Relaxed structures from a DFT study of the reaction O-HfCl3* + H2Se → O-HfCl2(SeH)* + HCl (co-reactant's ligand exchange; following O-H* + HfCl4 → O-HfCl3* + HCl; the grafted Hf is bonded to one O and one OH of the surface) on α-cristobalite SiO2(101) with 4.9 single silanols per nm²

They can include metastable forms and reference structures, such as a clean host or a free molecule. Learned potentials proposed many of the starting structures, and made any amorphous part.

A slab (Cl2H16HfO64SeSi32), relaxed in r2SCAN+rVV10 with the first 40 atoms held:
116
Lattice="12.8567 0 0 -2.0524 12.6918 0 0 0 27.5" pbc="T T F"
H 7.08 2.814 6
H 3.353 5.987 6
H -0.375 9.16 6
H 8.755 12.333 6
H 1.73 0.184 6.474
H 10.859 3.357 6.474
H 7.132 6.53 6.474
H 3.405 9.703 6.474
O 5.86 1.102 7.332
O 2.133 4.275 7.332
O 11.262 7.448 7.332
O 7.535 10.621 7.332
Si 6.589 2.542 7.355
Si 2.862 5.715 7.355
Si -0.866 8.888 7.355
Si 8.264 12.061 7.355
Si 2.254 0.295 7.843
O 9.267 0.518 7.773
Si 11.383 3.467 7.843
O 5.539 3.691 7.773
Si 7.656 6.64 7.843
O 1.812 6.864 7.773
Si 3.929 9.813 7.843
O 10.941 10.037 7.773
O 0 2.816 7.898
O 9.129 5.989 7.898
O 5.402 9.162 7.898
O 1.675 12.335 7.898
Si 5.232 0.017 8.345
O 2.383 1.84 8.29
Si 1.505 3.19 8.345
O 11.512 5.013 8.29
Si 10.634 6.363 8.345
O 7.785 8.186 8.29
Si 6.907 9.536 8.345
O 4.058 11.358 8.29
O 7.806 2.577 8.414
O 4.078 5.75 8.414
O 0.351 8.923 8.414
O 9.481 12.096 8.414
Si 1.644 8.062 8.844
Si 9.105 1.718 8.857
O 10.408 2.672 8.865
Si 5.378 4.896 8.857
O 6.683 5.847 8.863
O 2.951 9.015 8.867
Si 10.783 11.238 8.854
O -0.775 12.198 8.861
O 5.228 0.655 9.831
O 1.528 3.829 9.822
O 10.646 7.002 9.824
O 6.97 10.169 9.825
O 1.393 7.449 10.314
O 8.906 1.153 10.363
O 5.188 4.374 10.376
O 10.629 10.661 10.354
O 0.063 2.158 11.225
O 5.508 8.477 11.193
Si 4.57 0.412 11.282
Si 0.849 3.574 11.258
O 9.243 5.312 11.257
Si 9.998 6.747 11.276
Si 6.311 9.882 11.261
O 1.727 11.692 11.265
O -0.172 4.777 11.592
O 8.968 7.939 11.627
O 5.269 11.083 11.577
O 3.59 1.627 11.675
Si 1.91 7.644 11.83
Si 9.391 1.339 11.901
Si 5.66 4.575 11.916
Si 11.09 10.874 11.895
O 3.386 7.01 11.981
O 10.867 0.739 12.125
O 7.13 3.961 12.138
O 2.061 9.211 12.18
O -0.301 10.257 12.18
O 9.469 2.894 12.318
Si 4.888 7.49 12.318
O -1.652 12.443 12.261
O 5.767 0.382 12.38
Si 12.414 1.12 12.371
O 2.004 3.59 12.384
Si 8.681 4.302 12.402
O 5.757 6.13 12.365
O 11.173 6.782 12.385
O 7.432 9.889 12.418
Si 1.261 10.599 12.375
Si -0.387 5.893 12.749
Si 5.036 12.218 12.693
O 8.356 0.502 12.842
Si 3.342 2.783 12.794
O 0.902 6.872 12.83
Si 8.786 9.063 12.79
O 10.015 10.112 12.821
O 4.612 3.779 12.853
O 4.979 8.382 13.683
O -0.232 1.817 13.828
O 1.675 11.183 13.825
O 8.874 5.004 13.856
H 4.932 10.418 14.026
O 4.676 11.362 14.092
O 2.999 2.155 14.246
H 9.774 5.024 14.211
O -0.741 5.173 14.163
O 8.661 8.385 14.247
H 0.626 1.689 14.251
H -0.372 4.299 14.329
H 8.464 7.444 14.297
H 4.478 8.159 14.482
H 3.731 1.941 14.842
Hf 2.736 11.571 15.383
Cl 5.665 1.073 15.653
H 5.106 9.833 16.303
Se 3.709 9.472 16.581
Cl 0.962 11.75 16.877
